Relaxed crystal structures

MnU2O2Se3 (I4/mmm), relaxed in r2SCAN:
{"group": "I4/mmm", "cell": {"a": 3.874, "c": 20.543}, "sites": [["Mn", "2a", 0, 0, 0], ["U", "4e", 0, 0, 0.3141], ["O", "4d", 0, 0.5, 0.25], ["Se", "2b", 0, 0, 0.5], ["Se", "4e", 0, 0, 0.1233]]}

U2O2Te (I4/mmm), relaxed in r2SCAN:
{"group": "I4/mmm", "cell": {"a": 3.986, "c": 12.901}, "sites": [["U", "4e", 0, 0, 0.3475], ["O", "4d", 0, 0.5, 0.25], ["Te", "2a", 0, 0, 0]]}

U3ON2 (C2/m), relaxed in r2SCAN:
{"group": "C2/m", "cell": {"a": 14.841, "b": 3.368, "c": 3.569, "beta": 99.46}, "sites": [["U", "2a", 0, 0, 0], ["U", "4i", 0.3325, 0, 0.3297], ["O", "2d", 0, 0.5, 0.5], ["N", "4i", 0.1674, 0, 0.169]]}

U3ON2 (I4/mmm), no spin, relaxed in r2SCAN:
{"group": "I4/mmm", "cell": {"a": 3.419, "c": 14.496}, "sites": [["U", "2a", 0, 0, 0], ["U", "4e", 0, 0, 0.3327], ["O", "2b", 0, 0, 0.5], ["N", "4e", 0, 0, 0.1675]]}

BiU2O2 (I4/mmm), relaxed in r2SCAN:
{"group": "I4/mmm", "cell": {"a": 3.974, "c": 12.782}, "sites": [["U", "4e", 0, 0, 0.3474], ["O", "4d", 0, 0.5, 0.25], ["Bi", "2a", 0, 0, 0]]}

YbU2ON2 (I4/mmm), relaxed in r2SCAN:
{"group": "I4/mmm", "cell": {"a": 3.425, "c": 14.716}, "sites": [["Yb", "2a", 0, 0, 0], ["U", "4e", 0, 0, 0.3305], ["N", "4e", 0, 0, 0.1615], ["O", "2b", 0, 0, 0.5]]}

Yb2U3O2N3 (I4/mmm), relaxed in r2SCAN:
{"group": "I4/mmm", "cell": {"a": 3.428, "c": 24.447}, "sites": [["U", "2a", 0, 0, 0], ["N", "4e", 0, 0, 0.1042], ["Yb", "4e", 0, 0, 0.2004], ["O", "4e", 0, 0, 0.298], ["U", "4e", 0, 0, 0.4016], ["N", "2b", 0, 0, 0.5]]}

Yb2U7O3N6 (I4/mmm), relaxed in r2SCAN:
{"group": "I4/mmm", "cell": {"a": 3.44, "c": 43.871}, "sites": [["U", "2a", 0, 0, 0], ["N", "4e", 0, 0, 0.056], ["U", "4e", 0, 0, 0.1113], ["N", "4e", 0, 0, 0.1689], ["Yb", "4e", 0, 0, 0.2224], ["O", "4e", 0, 0, 0.2768], ["U", "4e", 0, 0, 0.3343], ["N", "4e", 0, 0, 0.3895], ["U", "4e", 0, 0, 0.4443], ["O", "2b", 0, 0, 0.5]]}

U4O4Te3 (I4/mmm), relaxed in r2SCAN:
{"group": "I4/mmm", "cell": {"a": 4.07, "c": 28.184}, "sites": [["Te", "2a", 0, 0, 0], ["U", "4e", 0, 0, 0.4274], ["O", "8g", 0, 0.5, 0.108], ["U", "4e", 0, 0, 0.1576], ["Te", "4e", 0, 0, 0.2924]]}

Th4O4Te3 (I4/mmm), no spin, relaxed in r2SCAN:
{"group": "I4/mmm", "cell": {"a": 4.119, "c": 27.94}, "sites": [["Te", "2a", 0, 0, 0], ["Th", "4e", 0, 0, 0.4326], ["O", "8g", 0, 0.5, 0.1094], ["Th", "4e", 0, 0, 0.1591], ["Te", "4e", 0, 0, 0.2896]]}

U2N2Te (I4/mmm), relaxed in r2SCAN:
{"group": "I4/mmm", "cell": {"a": 3.901, "c": 12.81}, "sites": [["U", "4e", 0, 0, 0.3398], ["N", "4d", 0, 0.5, 0.25], ["Te", "2a", 0, 0, 0]]}
